Relaxed surfaces of Zr5C3H2In2 (P3m1)

Miller indices refer to the conventional cell with roughly a = 3.4 Å, c = 18.4 Å. A slab's termination, or an adsorbate's site, needn't be the most stable one. Unless it was free, the lattice is the bulk crystal's, which may come from another functional.

A (10-13) slab (12 C, 8 H, 8 In and 20 Zr atoms), relaxed in r2SCAN with the first 22 atoms held:
48
Lattice="3.3608 0 0 1.6804 20.4061 0 0 0 24.686" pbc="T T F"
In 3.361 11.053 10.321
H 1.68 0.134 10.519
C 3.361 6.926 10.515
Zr 1.68 5.213 10.777
Zr 1.68 19.366 11.037
C 3.361 3.56 11.068
Zr 1.68 2.04 11.421
C 3.361 17.768 11.354
In 3.361 13.597 11.526
Zr 1.68 16.257 11.712
H 3.361 0.836 11.925
Zr 3.361 7.137 12.761
In 1.68 9.807 12.952
C 1.68 5.681 13.145
H 1.68 19.294 13.15
Zr 3.361 3.968 13.408
C 1.68 2.315 13.699
Zr 3.361 18.12 13.667
C 1.68 16.523 13.984
Zr 3.361 0.794 14.052
In 1.68 12.351 14.156
Zr 3.361 15.012 14.342
Zr 3.361 9.528 7.592
H 3.361 1.371 7.713
In 1.68 12.181 7.757
C 1.68 8.146 7.854
Zr 3.361 6.436 8.293
C 1.68 4.796 8.43
Zr 1.68 0.193 8.522
C 1.68 19.05 8.692
Zr 3.36 3.318 8.808
In 1.68 14.828 8.873
Zr 3.361 17.554 9.091
H 1.68 2.082 9.256
Zr 1.68 8.411 10.149
H 3.361 20.009 14.611
Zr 1.68 5.844 15.399
In 3.361 8.614 15.571
C 3.361 4.413 15.749
H 3.361 18.091 15.838
Zr 1.681 2.723 15.935
Zr 1.681 16.898 16.242
C 3.361 1.096 16.363
Zr 3.361 20.007 16.589
In 3.361 11.246 16.744
C 3.361 15.338 16.675
Zr 1.68 13.883 16.873
H 1.681 18.809 17.391

A (0001) slab (3 C, 2 H, 2 In and 5 Zr atoms), relaxed in r2SCAN with the first 6 atoms held:
12
Lattice="3.3608 0 0 -1.6804 2.9105 0 0 0 30.6289" pbc="T T F"
Zr 1.68 0.97 12.505
H 0 1.94 13.345
H 1.68 0.97 14.581
Zr 0 1.94 15.453
C 0 0 16.677
Zr 1.68 0.97 18.046
In 1.68 0.97 7.493
Zr 0 1.94 9.976
C 0 0 11.208
C 0 1.94 19.473
Zr 0 0 20.64
In 1.68 0.97 23.134

A (10-12) slab (12 C, 8 H, 8 In and 20 Zr atoms), relaxed in r2SCAN with the first 17 atoms held:
48
Lattice="3.3608 0 0 0 19.3405 0 0 0 26.7719" pbc="T T F"
Zr 0 5.355 11.521
H 0 0.287 11.957
C 1.68 3.757 12.034
Zr 0 2.298 12.591
Zr 1.68 18.535 12.629
In 0 10.202 13.051
Zr 1.68 7.531 13.225
C 0 16.995 13.161
H 1.68 1.174 13.254
Zr 1.68 15.547 13.721
C 0 6.14 13.804
In 0 12.886 13.898
Zr 1.68 4.479 14.297
H 1.68 18.751 14.732
C 0 2.881 14.81
Zr 1.68 1.422 15.367
Zr 0 17.659 15.405
In 0 11.588 7.268
Zr 1.68 9.048 7.672
C 0 7.751 8.18
In 0 14.06 8.704
Zr 1.68 6.167 8.888
H 1.68 1.114 9.007
C 0 4.574 9.264
Zr 1.68 3.175 9.844
Zr 0 0.063 9.969
In 1.68 11.094 10.061
Zr 0 8.416 10.416
C 1.68 17.906 10.369
H 0 2.021 10.453
Zr 0 16.439 10.902
C 1.68 6.979 11.011
In 1.68 13.718 11.303
In 1.68 9.281 15.848
C 1.68 16.161 15.934
Zr 0 6.593 16.023
H 0 0.319 16.087
Zr 0 14.667 16.494
C 1.68 5.224 16.565
In 1.68 11.99 16.637
Zr 0 3.587 16.969
C 1.68 2.03 17.613
H 0 17.94 17.556
Zr 0 0.587 18.046
Zr 1.68 16.831 18.124
C 0 15.358 18.801
H 1.68 18.858 19.011
Zr 1.68 13.977 19.053

A (10-11) slab (12 C, 8 H, 8 In and 20 Zr atoms), relaxed in r2SCAN with the first 23 atoms held:
48
Lattice="3.3608 0 0 1.6804 18.6719 0 0 0 28.673" pbc="T T F"
C 3.361 0.293 11.779
Zr 1.68 7.21 11.888
Zr 3.361 17.616 12.548
C 3.361 5.706 12.633
In 1.68 12.23 12.68
H 1.68 2.263 13.072
In 1.68 15.011 13.119
Zr 3.361 9.615 13.25
Zr 1.68 4.346 13.401
Zr 3.361 1.283 13.899
C 1.68 8.326 14.029
H 3.361 3.333 14.223
C 3.361 18.511 14.654
Zr 3.361 6.756 14.763
Zr 1.68 17.162 15.423
C 1.68 5.252 15.508
In 3.361 11.777 15.555
H 3.361 1.81 15.947
In 3.361 14.557 15.994
Zr 1.68 9.161 16.125
Zr 3.361 3.893 16.276
Zr 1.68 0.829 16.774
C 3.361 7.872 16.904
Zr 3.361 10.242 7.598
C 1.68 9.039 8.184
Zr 3.361 7.575 9.158
In 3.361 12.542 9.552
C 1.68 6.073 9.769
H 3.361 2.615 10.041
Zr 1.68 10.029 10.334
In 3.361 15.168 10.542
Zr 3.361 4.785 10.559
C 3.361 8.712 11.143
Zr 1.68 1.713 11.15
H 1.68 3.73 11.33
H 1.68 2.921 17.154
Zr 1.68 6.312 17.528
C 1.68 18.117 17.535
In 1.68 11.658 18.096
Zr 3.361 16.77 18.348
C 3.361 4.861 18.396
H 1.68 1.482 18.851
Zr 1.68 3.513 19.045
In 1.68 14.255 19.137
Zr 3.361 0.497 19.583
H 3.361 2.615 20.162
C 3.361 17.84 20.502
Zr 1.68 16.561 21.053

A (10-16) slab (15 C, 10 H, 10 In and 25 Zr atoms), relaxed in r2SCAN with the first 26 atoms held:
60
Lattice="3.3608 0 0 0 25.3994 0 0 0 27.859" pbc="T T F"
In 0 6.254 11.727
In 1.68 2.209 11.905
Zr 1.68 16.699 12.264
H 0 15.398 12.368
C 0 18.254 12.4
Zr 1.68 19.916 12.637
Zr 1.68 8.725 12.73
C 0 10.273 12.86
H 0 13.167 12.927
C 0 21.626 12.92
Zr 1.68 23.129 13.008
Zr 1.68 11.89 13.055
In 1.68 4.253 13.84
In 0 0.208 14.019
Zr 0 14.698 14.377
H 1.68 13.397 14.482
C 1.68 16.253 14.514
Zr 0 6.724 14.844
Zr 0 17.915 14.751
C 1.68 8.272 14.973
H 1.68 11.166 15.041
C 1.68 19.625 15.034
Zr 0 21.128 15.121
Zr 0 9.889 15.168
In 0 2.252 15.954
In 1.68 23.607 16.132
In 0 10.21 7.569
Zr 1.68 12.733 8.531
H 0 17.19 8.527
C 0 14.283 8.638
Zr 1.68 15.822 8.93
In 1.68 8.33 9.597
H 1.68 17.399 10.21
Zr 0 18.73 10.177
C 1.68 20.252 10.269
Zr 0 10.739 10.644
Zr 0 21.859 10.647
C 1.68 12.292 10.765
H 1.68 15.176 10.8
C 1.68 23.643 10.77
Zr 0 13.884 10.981
Zr 0 25.038 11.002
Zr 1.68 12.698 16.441
H 0 11.398 16.632
C 0 14.257 16.637
Zr 1.68 4.821 16.833
Zr 1.68 15.921 16.842
C 0 6.269 17.145
C 0 17.616 17.142
Zr 1.68 7.89 17.232
H 0 9.175 17.215
Zr 1.68 19.112 17.212
In 0 21.545 18.258
Zr 0 10.779 18.51
C 1.68 12.273 18.746
H 1.68 9.388 18.911
Zr 0 13.955 18.862
C 1.68 15.633 19.222
Zr 0 17.099 19.347
In 1.68 19.683 20.288

A (10-17) slab (18 C, 12 H, 12 In and 30 Zr atoms), relaxed in r2SCAN with the first 42 atoms held:
72
Lattice="3.3608 0 0 1.6804 27.4819 0 0 0 30.4931" pbc="T T F"
C 1.68 22.35 11.825
Zr 3.361 23.842 12.028
Zr 1.68 7.345 12.597
H 3.361 14.026 12.749
Zr 1.68 15.331 12.745
C 3.361 8.878 12.845
C 3.361 16.871 13.001
H 3.361 11.758 13.135
Zr 1.68 10.475 13.164
In 1.68 26.236 13.227
In 1.68 2.801 13.36
Zr 1.68 18.509 13.365
C 3.361 20.193 13.779
Zr 1.68 21.685 13.981
Zr 3.361 5.187 14.55
H 1.68 11.868 14.703
Zr 3.361 13.173 14.698
C 1.68 6.72 14.798
C 1.68 14.713 14.954
Zr 3.361 8.318 15.117
H 1.68 9.6 15.088
In 3.361 24.078 15.18
In 3.361 0.643 15.313
Zr 3.361 16.352 15.318
C 1.68 18.035 15.732
Zr 3.361 19.527 15.935
Zr 1.68 3.03 16.504
H 3.361 9.711 16.656
Zr 1.68 11.015 16.652
C 3.361 4.563 16.752
C 3.361 12.556 16.908
H 3.361 7.443 17.042
Zr 1.68 6.16 17.07
In 1.68 21.921 17.133
Zr 1.68 14.194 17.272
In 3.361 25.967 17.267
C 3.361 15.877 17.685
Zr 1.68 17.369 17.888
Zr 3.361 0.872 18.457
H 1.68 7.553 18.609
Zr 3.361 8.858 18.605
C 1.68 2.405 18.705
In 3.361 9.23 7.56
Zr 1.68 11.661 8.713
C 3.361 13.198 8.937
H 3.361 16.11 9.059
In 1.68 7.203 9.423
Zr 1.68 14.708 9.35
Zr 3.361 9.514 10.671
H 1.68 16.188 10.747
Zr 3.361 17.522 10.822
C 1.68 11.049 10.911
C 1.68 19.033 11.033
Zr 3.361 12.621 11.242
H 1.68 13.922 11.169
In 3.361 4.963 11.397
Zr 3.361 20.613 11.534
C 1.68 10.404 18.885
Zr 3.361 3.993 18.965
H 1.68 5.283 19.051
In 3.361 19.766 19.099
Zr 3.361 12.045 19.208
C 1.68 13.714 19.636
Zr 3.361 15.204 19.82
Zr 1.68 6.789 20.469
H 3.361 5.361 20.747
C 3.361 8.254 20.848
Zr 1.68 9.929 21.087
In 1.68 17.534 21.065
C 3.361 11.578 21.564
Zr 1.68 13.029 21.796
In 3.361 15.517 22.937

A (10-10) slab (12 C, 8 H, 8 In and 20 Zr atoms), relaxed in r2SCAN with the first 29 atoms held:
48
Lattice="3.3608 0 0 0 18.4437 0 0 0 30.5228" pbc="T T F"
Zr 1.68 2.523 12.351
H 1.68 4.599 12.351
Zr 1.68 8.065 12.351
In 1.68 13.147 12.351
In 1.68 15.962 12.351
C 0 1.215 13.321
C 0 6.695 13.321
Zr 0 10.652 13.321
Zr 1.68 0.002 14.291
H 1.68 3.363 14.291
Zr 1.68 5.472 14.291
C 1.68 9.501 14.291
Zr 0 2.523 15.261
H 0 4.599 15.261
Zr 0 8.065 15.261
In 0 13.147 15.261
In 0 15.962 15.261
C 1.68 1.215 16.232
C 1.68 6.695 16.232
Zr 1.68 10.652 16.232
Zr 0 0.002 17.202
H 0 3.363 17.202
Zr 0 5.472 17.202
C 0 9.501 17.202
Zr 1.68 2.523 18.172
H 1.68 4.599 18.172
Zr 1.68 8.065 18.172
In 1.68 13.147 18.172
In 1.68 15.962 18.172
Zr 0 10.488 7.674
C 1.68 9.367 8.417
In 0 13.075 9.348
Zr 0 8.052 9.595
C 1.68 6.647 10.426
Zr 1.68 10.654 10.423
H 0 3.25 11.152
Zr 0 5.487 11.392
C 0 9.44 11.388
C 0 1.257 19.128
C 0 6.741 19.18
Zr 1.68 5.467 19.998
Zr 1.68 0.005 20.104
H 1.68 3.431 20.131
Zr 0 2.548 21.004
In 0 15.968 21.11
H 0 4.75 21.238
C 1.68 1.354 22.105
Zr 0 0.128 22.791

A (20-21) slab (24 C, 16 H, 16 In and 40 Zr atoms), relaxed in r2SCAN with the first 51 atoms held:
96
Lattice="3.3608 0 0 1.6804 37.002 0 0 0 29.637" pbc="T T F"
H 1.68 4.203 11.86
Zr 1.68 28.777 11.852
Zr 3.361 18.084 11.982
Zr 1.68 7.658 12.132
H 3.361 21.434 12.246
Zr 3.361 23.536 12.412
In 1.68 12.725 12.532
C 3.361 0.753 12.561
C 3.361 27.552 12.729
In 1.68 15.531 12.753
C 3.361 6.216 12.992
Zr 1.68 20.521 13.147
Zr 3.361 10.162 13.303
H 1.68 22.59 13.31
Zr 3.361 36.47 13.432
Zr 1.68 26.045 13.583
H 1.68 2.818 13.697
Zr 1.68 4.921 13.863
C 3.361 19.14 14.011
In 1.68 31.112 13.983
C 1.68 8.937 14.18
In 1.68 33.918 14.204
C 3.361 24.603 14.442
Zr 3.361 1.905 14.598
H 3.361 3.974 14.761
Zr 3.361 28.548 14.754
Zr 1.68 17.855 14.883
Zr 3.361 7.429 15.034
H 1.68 21.205 15.148
Zr 1.68 23.307 15.313
In 3.361 12.496 15.434
C 1.68 0.524 15.462
C 1.68 27.324 15.63
In 3.361 15.302 15.655
C 1.68 5.987 15.893
Zr 3.361 20.292 16.049
Zr 1.68 9.933 16.205
H 3.361 22.361 16.212
Zr 1.68 36.241 16.334
Zr 3.361 25.816 16.485
H 3.361 2.589 16.598
Zr 3.361 4.692 16.764
C 1.68 18.911 16.913
In 3.361 30.883 16.884
C 3.361 8.708 17.081
In 3.361 33.689 17.106
C 1.68 24.374 17.344
Zr 1.68 1.676 17.499
H 1.68 3.745 17.663
Zr 1.68 28.319 17.655
Zr 3.361 17.626 17.785
Zr 3.361 10.36 7.621
Zr 1.68 26.413 7.981
C 1.68 9.204 8.296
C 3.361 25.036 8.661
Zr 3.361 28.884 8.945
H 1.68 21.563 9.178
Zr 3.361 7.819 9.38
In 3.361 12.801 9.397
Zr 1.68 23.763 9.559
C 1.68 27.711 9.82
C 1.68 6.37 10.103
In 3.361 15.501 10.168
Zr 1.68 10.353 10.367
Zr 3.361 20.747 10.361
H 3.361 22.78 10.391
H 3.361 2.947 10.655
Zr 3.361 26.274 10.735
In 3.361 31.204 10.869
Zr 3.361 5.147 10.991
C 1.68 19.404 11.107
C 3.361 9.1 11.272
C 1.68 24.801 11.548
In 3.361 33.91 11.609
Zr 1.68 2.133 11.828
Zr 1.68 7.2 17.823
In 1.68 12.529 17.985
H 3.361 21.061 18.067
Zr 3.361 23.113 18.111
C 3.361 27.222 18.187
C 3.361 0.353 18.362
C 3.361 5.816 18.796
In 1.68 15.192 18.819
Zr 1.68 20.118 18.869
H 1.68 22.264 19.274
Zr 3.361 36.083 19.286
In 1.68 31.01 19.407
H 1.68 2.482 19.513
Zr 1.68 4.516 19.535
C 3.361 18.85 19.869
Zr 3.361 1.566 20.32
In 1.68 33.648 20.289
Zr 1.68 17.625 20.527
H 3.361 3.718 20.722
C 1.68 0.321 21.35
Zr 1.68 36.096 22
